Relaxed crystal structures

CuAmO2 (P63/mmc), relaxed in r2SCAN+U:
{"group": "P6_3/mmc", "cell": {"a": 3.717, "c": 11.258}, "sites": [["Am", "2a", 0, 0, 0], ["Cu", "2c", "1/3", "2/3", 0.25], ["O", "4f", "1/3", "2/3", 0.0888]]}

Cu6ThO8 (Fm-3m), relaxed in r2SCAN+U:
{"group": "Fm-3m", "cell": {"a": 9.428}, "sites": [["Th", "4a", 0, 0, 0], ["Cu", "24d", 0, 0.25, 0.25], ["O", "32f", 0.1452, 0.1452, 0.1452]]}
